Relaxed point defects in Ag2CdSiS4 (Pmn21)

Each is one defect in a periodic cell, named by the atoms that it adds and removes. Nearby atoms may have rearranged, and its site needn't be the most stable one. Unless it was free, the lattice is the bulk crystal's, which may come from another functional.

Mn in place of one Ag atom (Ag11Cd6MnS24Si6, charge +4, atomic moments summing to 3.8 μB), relaxed in r2SCAN:
48
Lattice="0 7.0444 -6.6069 7.648 0 -6.6069 -7.648 -7.0444 -6.6069" pbc="T T T"
Ag -2.076 -1.327 -16.543
S 3.807 2.159 -14.548
S 0.063 -4.308 -14.034
S -1.702 -1.247 -14.038
S 1.762 -1.194 -14.015
S 0.004 2.777 -14.042
Cd 3.845 4.455 -13.388
Cd -3.78 -2.577 -13.33
Si 0.038 -2.253 -13.321
Ag -1.835 1.225 -13.235
Ag 1.845 1.274 -13.211
S 0.023 -2.197 -11.182
S 7.626 4.879 -11.17
S -5.572 1.235 -10.827
S 3.763 4.225 -10.798
S -2.12 -5.867 -10.684
S -3.87 -2.807 -10.74
S -2.074 1.174 -10.731
S 2.059 1.185 -10.694
S 5.549 1.203 -10.728
Si -3.798 2.238 -10.076
Si -3.856 -4.831 -10.021
Cd -0.05 -4.48 -10.01
Si 3.808 2.224 -10.024
Cd -0.015 2.573 -10.04
Ag -2.008 -1.319 -9.948
Ag 2.027 -1.254 -9.924
Ag -5.675 -1.218 -9.932
Ag 2.026 5.809 -9.925
S 3.801 2.192 -7.881
S -3.863 -4.851 -7.848
S 0.015 2.837 -7.453
S -1.697 -1.179 -7.437
S 1.768 -1.198 -7.407
S 5.907 -1.174 -7.42
S 1.752 5.904 -7.373
Cd -3.778 -2.513 -6.751
Mn -5.776 -5.795 -6.689
Si 0.025 -2.24 -6.738
Ag -1.811 1.29 -6.652
Ag 1.788 1.25 -6.658
Si -0.025 4.845 -6.702
Ag 5.811 1.273 -6.605
S 0.024 -2.167 -4.587
S -3.815 -2.786 -4.178
S 2.046 1.203 -4.111
Cd -0.036 2.573 -3.438
Ag -2 -1.282 -3.339

Mn in place of one Ag atom (Ag11Cd6MnS24Si6, charge +2, atomic moments summing to 2 μB), loosely relaxed in r2SCAN:
48
Lattice="0 7.0444 -6.6069 7.648 0 -6.6069 -7.648 -7.0444 -6.6069" pbc="T T T"
Ag -2.042 -1.312 -16.548
S 3.766 2.135 -14.566
S -0.03 2.774 -14.099
S 0.118 -4.304 -14.039
S -1.693 -1.282 -14.043
S 1.773 -1.198 -14.023
Cd 3.827 4.396 -13.385
Cd -3.785 -2.588 -13.288
Si 0.061 -2.247 -13.307
Ag -1.858 1.211 -13.255
Ag 1.764 1.249 -13.154
S -7.631 -2.176 -11.174
S 0.032 -2.18 -11.185
S -5.578 1.275 -10.9
S 3.77 4.235 -10.79
S -2.136 -5.862 -10.671
S -3.895 -2.822 -10.722
S -2.093 1.17 -10.749
S 2.086 1.2 -10.666
S 5.549 1.215 -10.738
Si -3.799 2.259 -10.078
Cd -0.024 2.56 -10.055
Si -3.891 -4.832 -10.034
Cd -0.059 -4.445 -10.049
Si 3.829 2.252 -9.996
Ag -2.03 -1.27 -9.925
Ag 2.053 -1.232 -9.905
Ag -5.656 -1.092 -9.93
Ag 1.988 5.786 -9.868
S 3.85 2.209 -7.862
S -3.934 -4.892 -7.835
S 0.053 2.862 -7.486
S -1.71 -1.18 -7.424
S 1.756 -1.236 -7.404
S 5.898 -1.192 -7.394
S 1.768 5.944 -7.333
Mn -5.819 -5.801 -6.738
Cd -3.767 -2.534 -6.75
Si 0.003 -2.27 -6.747
Ag 1.797 1.202 -6.657
Ag -1.804 1.309 -6.661
Si -0.015 4.831 -6.701
Ag 5.886 1.254 -6.61
S 0.012 -2.208 -4.604
S -3.782 -2.785 -4.184
S 2.036 1.165 -4.116
Cd -0.027 2.565 -3.474
Ag -1.96 -1.229 -3.308

Mn in place of one Ag atom (Ag11Cd6MnS24Si6, charge -2, atomic moments summing to 3.8 μB), relaxed in r2SCAN:
48
Lattice="0 7.0444 -6.6069 7.648 0 -6.6069 -7.648 -7.0444 -6.6069" pbc="T T T"
Ag -2.071 -1.297 -16.507
S 3.773 2.094 -14.574
S -0.016 2.848 -14.124
S 0.075 -4.237 -14.028
S -1.671 -1.206 -14.029
S 1.797 -1.182 -14.026
Cd -3.839 -2.563 -13.337
Si 0.065 -2.201 -13.313
Cd 3.836 4.348 -13.35
Ag -1.781 1.253 -13.239
Ag 1.737 1.26 -13.2
S 0.03 -2.146 -11.184
S 7.637 4.875 -11.188
S -5.595 1.237 -10.914
S 3.777 4.183 -10.766
S -2.149 -5.886 -10.654
S -3.882 -2.851 -10.717
S -2.088 1.164 -10.744
S 2.079 1.17 -10.705
S 5.55 1.183 -10.746
Cd -0.042 -4.46 -10.096
Si -3.834 2.215 -10.1
Cd -0.01 2.583 -10.078
Si -3.888 -4.839 -9.969
Si 3.819 2.199 -9.999
Ag -2.062 -1.275 -9.928
Ag 2.08 -1.252 -9.883
Ag -5.641 -1.131 -9.933
Ag 2.046 5.814 -9.879
S 3.881 2.144 -7.875
S -3.948 -4.972 -7.79
S 0.063 2.88 -7.505
S 1.791 -1.21 -7.387
S 5.864 -1.201 -7.41
S -1.672 -1.129 -7.431
S 1.691 5.983 -7.388
Cd -3.736 -2.597 -6.818
Mn -5.869 -5.831 -6.715
Si 0.025 -2.214 -6.73
Si -0.027 4.857 -6.712
Ag -1.762 1.334 -6.641
Ag 1.83 1.251 -6.617
Ag 5.951 1.222 -6.55
S 0.007 -2.173 -4.596
S -3.817 -2.839 -4.225
S 2.03 1.186 -4.102
Cd -0.042 2.594 -3.419
Ag -2.041 -1.247 -3.309

Mn in place of one Ag atom (Ag11Cd6MnS24Si6, charge -1, atomic moments summing to 3.2 μB), relaxed in r2SCAN:
48
Lattice="0 7.0444 -6.6069 7.648 0 -6.6069 -7.648 -7.0444 -6.6069" pbc="T T T"
Ag -2.055 -1.285 -16.512
S 3.777 2.132 -14.562
S -0.026 2.817 -14.113
S 0.078 -4.286 -14.022
S -1.683 -1.241 -14.03
S 1.772 -1.204 -14.029
Cd 3.831 4.393 -13.369
Cd -3.845 -2.555 -13.321
Si 0.053 -2.248 -13.312
Ag -1.807 1.217 -13.231
Ag 1.747 1.241 -13.212
S 0.023 -2.18 -11.184
S -5.576 1.251 -10.902
S 3.786 4.211 -10.791
S -2.128 -5.87 -10.659
S -3.874 -2.83 -10.721
S -2.084 1.172 -10.731
S 2.089 1.18 -10.714
S 5.556 1.203 -10.74
Cd -0.023 -4.471 -10.076
Si -3.822 2.243 -10.088
Cd -0.001 2.571 -10.074
Si -3.871 -4.82 -9.976
Si 3.82 2.232 -10.017
Ag -2.044 -1.268 -9.916
Ag 2.06 -1.248 -9.898
Ag -5.649 -1.118 -9.938
Ag 2.049 5.827 -9.883
S 3.848 2.188 -7.888
S -3.932 -4.943 -7.795
S 0.051 2.865 -7.507
S -1.692 -1.157 -7.418
S 1.765 -1.217 -7.401
S 5.877 -1.191 -7.411
S 1.7 5.967 -7.389
Cd -3.76 -2.591 -6.795
Mn -5.834 -5.844 -6.713
Si 0.014 -2.242 -6.727
Si -0.025 4.841 -6.712
Ag 1.814 1.237 -6.62
Ag 5.869 1.247 -6.562
Ag -1.777 1.312 -6.642
S 0.017 -2.199 -4.595
S -0.007 4.855 -4.583
S -3.8 -2.813 -4.212
S 2.05 1.194 -4.105
Cd -0.024 2.587 -3.411
Ag -2.006 -1.225 -3.311

Mn in place of one Ag atom (Ag11Cd6MnS24Si6, charge +3, atomic moments summing to 4.6 μB), relaxed in r2SCAN:
48
Lattice="0 7.0444 -6.6069 7.648 0 -6.6069 -7.648 -7.0444 -6.6069" pbc="T T T"
Ag -2.081 -1.314 -16.546
S 3.802 2.145 -14.552
S 0.002 2.79 -14.06
S 0.068 -4.302 -14.041
S -1.706 -1.263 -14.04
S 1.767 -1.204 -14.033
Cd 3.847 4.433 -13.388
Cd -3.777 -2.597 -13.306
Si 0.048 -2.254 -13.32
Ag -1.818 1.204 -13.237
Ag 1.811 1.249 -13.211
S 0.023 -2.187 -11.197
S 7.621 4.878 -11.17
S -5.569 1.252 -10.838
S 3.769 4.217 -10.796
S -2.123 -5.868 -10.683
S -3.861 -2.822 -10.734
S -2.062 1.179 -10.734
S 2.057 1.195 -10.692
S 5.555 1.205 -10.73
Si -3.789 2.24 -10.074
Si -3.868 -4.829 -10.028
Cd -0.056 -4.454 -10.032
Ag -5.652 -1.18 -9.953
Si 3.813 2.223 -10.019
Cd -0.015 2.592 -10.036
Ag -2.017 -1.279 -9.929
Ag 2.033 -1.237 -9.925
Ag 2.018 5.793 -9.914
S -3.855 -4.859 -7.854
S 3.795 2.188 -7.883
S 0.022 2.855 -7.46
S -1.717 -1.184 -7.422
S 1.772 -1.208 -7.405
S 5.9 -1.178 -7.414
S 1.758 5.906 -7.363
Mn -5.772 -5.793 -6.699
Cd -3.785 -2.527 -6.739
Si 0.018 -2.239 -6.743
Si -0.025 4.844 -6.696
Ag 1.766 1.227 -6.637
Ag -1.799 1.284 -6.65
Ag 5.812 1.265 -6.602
S 0.014 -2.164 -4.598
S -3.799 -2.793 -4.168
S 2.037 1.184 -4.1
Cd -0.03 2.58 -3.444
Ag -2.002 -1.256 -3.333

Mn in place of one Ag atom (Ag23Cd12MnS48Si12, atomic moments summing to 3.9 μB), relaxed in r2SCAN:
96
Lattice="-7.648 -7.0444 -6.6069 7.648 -7.0444 -6.6069 0 -14.0888 6.6069" pbc="T T T"
S -0.007 -16.292 -11.18
S 2.089 -12.843 -10.851
S -2.1 -12.889 -10.698
Cd -0.007 -18.558 -10.033
Cd -0.024 -11.52 -10.034
Ag -2.035 -15.322 -9.883
Ag 2.004 -15.247 -9.924
S 3.782 -11.892 -7.945
S -3.843 -11.842 -7.886
S -0.016 -18.338 -7.475
S -0.002 -11.295 -7.484
S 0.065 -25.421 -7.442
S -1.732 -15.282 -7.387
S 1.731 -15.287 -7.418
S -5.932 -8.158 -7.372
S -1.714 -8.236 -7.404
S 1.743 -8.247 -7.392
S 5.891 -8.227 -7.385
Si 0.049 -23.39 -6.689
Cd -3.817 -16.654 -6.717
Cd 3.835 -16.635 -6.739
Si 0.001 -16.348 -6.72
Cd -3.806 -9.588 -6.737
Cd 3.814 -9.647 -6.745
Si 0.01 -9.304 -6.717
Ag -1.827 -19.92 -6.565
Ag 1.811 -19.887 -6.596
Ag 1.796 -12.867 -6.591
Ag -1.84 -12.844 -6.596
S 0.029 -23.35 -4.569
S 0.012 -16.302 -4.592
S 0.003 -9.276 -4.589
S -3.826 -16.893 -4.151
S 3.832 -16.871 -4.179
S -3.838 -9.818 -4.175
S 3.82 -9.842 -4.179
S -2.097 -19.936 -4.055
S 2.099 -19.921 -4.091
S -5.559 -12.868 -4.093
S -2.102 -12.874 -4.093
S 2.095 -12.882 -4.09
S 5.556 -12.88 -4.104
S -2.076 -5.848 -4.106
S 2.091 -5.841 -4.097
Si -3.803 -4.775 -3.458
Si -3.844 -18.884 -3.401
Si 3.827 -18.856 -3.411
Cd 0.009 -18.553 -3.449
Si -3.829 -11.805 -3.409
Si 3.827 -11.822 -3.405
Cd -0.001 -11.522 -3.43
Si 3.817 -4.78 -3.406
Cd 0.01 -4.471 -3.433
Ag -2.004 -22.38 -3.296
Ag 2.036 -22.344 -3.283
Ag -5.626 -15.29 -3.301
Ag -2.007 -15.313 -3.307
Ag 2.022 -15.306 -3.29
Ag 5.646 -15.311 -3.29
Ag -2.007 -8.283 -3.292
Ag 2.012 -8.271 -3.288
S 3.835 -18.896 -1.282
S 3.832 -11.863 -1.275
S -3.831 -11.843 -1.281
S -3.897 -18.948 -1.216
S -0.005 -18.331 -0.884
S -0.002 -11.286 -0.87
S 0.014 -4.194 -0.869
S -5.88 -15.289 -0.784
S -1.71 -15.276 -0.801
S 1.745 -15.29 -0.788
S 5.956 -15.323 -0.788
S -1.719 -8.226 -0.787
S 1.737 -8.243 -0.782
Mn -5.806 -19.899 -0.083
Cd -3.772 -16.635 -0.125
Cd 3.836 -16.65 -0.126
Si 0.013 -16.347 -0.108
Si 0.004 -9.302 -0.103
Si -0.029 -2.22 -0.085
Ag -1.805 -19.894 -0.001
Ag 1.813 -19.895 -0.001
Ag 5.845 -19.885 0.009
Ag 1.809 -12.855 0.007
Ag -1.83 -12.842 0.01
Ag -1.832 -5.778 -0.01
Ag 1.795 -5.81 0.007
S 0.004 -16.311 2.021
S 0.01 -9.271 2.029
S -3.8 -16.868 2.425
S 3.822 -16.882 2.434
S -2.095 -12.881 2.512
S 2.079 -12.898 2.517
Cd -0.015 -11.527 3.163
Ag -1.99 -15.307 3.322
Ag 2.013 -15.324 3.326

Mn in place of one Ag atom (Ag23Cd12MnS48Si12, charge +1, atomic moments summing to 4.5 μB), relaxed in r2SCAN:
96
Lattice="-7.648 -7.0444 -6.6069 7.648 -7.0444 -6.6069 0 -14.0888 6.6069" pbc="T T T"
S -0.01 -16.292 -11.182
S 2.098 -12.833 -10.852
S -2.104 -12.881 -10.708
Cd -0.011 -18.557 -10.028
Cd -0.043 -11.52 -10.014
Ag -2.034 -15.313 -9.888
Ag 1.984 -15.246 -9.922
S 3.788 -11.878 -7.946
S -3.851 -11.832 -7.892
S -0.021 -18.345 -7.474
S 0 -11.301 -7.475
S 0.078 -25.449 -7.443
S -1.737 -15.283 -7.395
S 1.726 -15.287 -7.426
S -5.92 -8.16 -7.364
S -1.715 -8.237 -7.411
S 1.741 -8.245 -7.392
S 5.892 -8.235 -7.389
Si 0.048 -23.41 -6.688
Cd -3.819 -16.653 -6.728
Cd 3.834 -16.624 -6.741
Si -0.003 -16.352 -6.729
Cd -3.777 -9.601 -6.721
Cd 3.807 -9.643 -6.74
Si 0.01 -9.307 -6.716
Ag -1.834 -19.943 -6.587
Ag 1.821 -19.888 -6.61
Ag -1.851 -12.85 -6.605
Ag 1.805 -12.875 -6.588
S 0.037 -23.367 -4.57
S 0.013 -16.302 -4.6
S 0.002 -9.269 -4.592
S 3.837 -16.863 -4.18
S -3.849 -9.803 -4.178
S 3.823 -9.833 -4.187
S -2.1 -19.93 -4.064
S 2.096 -19.912 -4.102
S -3.827 -16.888 -4.149
S -5.564 -12.858 -4.099
S -2.101 -12.858 -4.103
S 2.093 -12.874 -4.094
S 5.557 -12.873 -4.116
S -2.083 -5.844 -4.104
S 2.093 -5.837 -4.099
Si -3.797 -4.752 -3.457
Si -3.844 -18.879 -3.426
Si 3.825 -18.847 -3.418
Cd 0.01 -18.544 -3.443
Si -3.832 -11.797 -3.418
Si 3.828 -11.818 -3.416
Cd 0.001 -11.515 -3.422
Si 3.815 -4.767 -3.413
Cd 0.012 -4.476 -3.434
Ag -1.994 -22.374 -3.305
Ag 2.027 -22.325 -3.281
Ag -5.63 -15.276 -3.307
Ag -1.992 -15.295 -3.328
Ag 2.02 -15.299 -3.3
Ag 5.653 -15.294 -3.297
Ag -2.001 -8.286 -3.29
Ag 2.01 -8.271 -3.292
S 3.827 -18.892 -1.287
S 3.841 -11.857 -1.286
S -3.833 -11.83 -1.291
S -3.866 -18.915 -1.245
S -0.009 -18.336 -0.879
S 0.003 -11.288 -0.863
S 0.022 -4.195 -0.877
S -5.891 -15.302 -0.79
S -1.703 -15.269 -0.814
S 1.747 -15.29 -0.79
S 5.958 -15.347 -0.791
S -1.715 -8.221 -0.79
S 1.742 -8.241 -0.788
Mn -5.771 -19.886 -0.085
Cd 3.827 -16.652 -0.117
Cd -3.767 -16.599 -0.121
Si 0.015 -16.349 -0.112
Si 0.008 -9.299 -0.108
Si -0.029 -2.227 -0.085
Ag -1.807 -19.902 0.007
Ag 1.819 -19.895 -0.002
Ag 5.808 -19.893 -0.01
Ag 1.829 -12.858 -0.01
Ag -1.84 -12.835 0.004
Ag -1.823 -5.773 -0.02
Ag 1.798 -5.817 0.005
S 0.005 -16.316 2.018
S 0.015 -9.259 2.026
S -3.807 -16.85 2.424
S 3.822 -16.867 2.438
S -2.096 -12.881 2.512
S 2.076 -12.892 2.521
Cd -0.021 -11.516 3.142
Ag -1.976 -15.303 3.319
Ag 2.004 -15.323 3.325
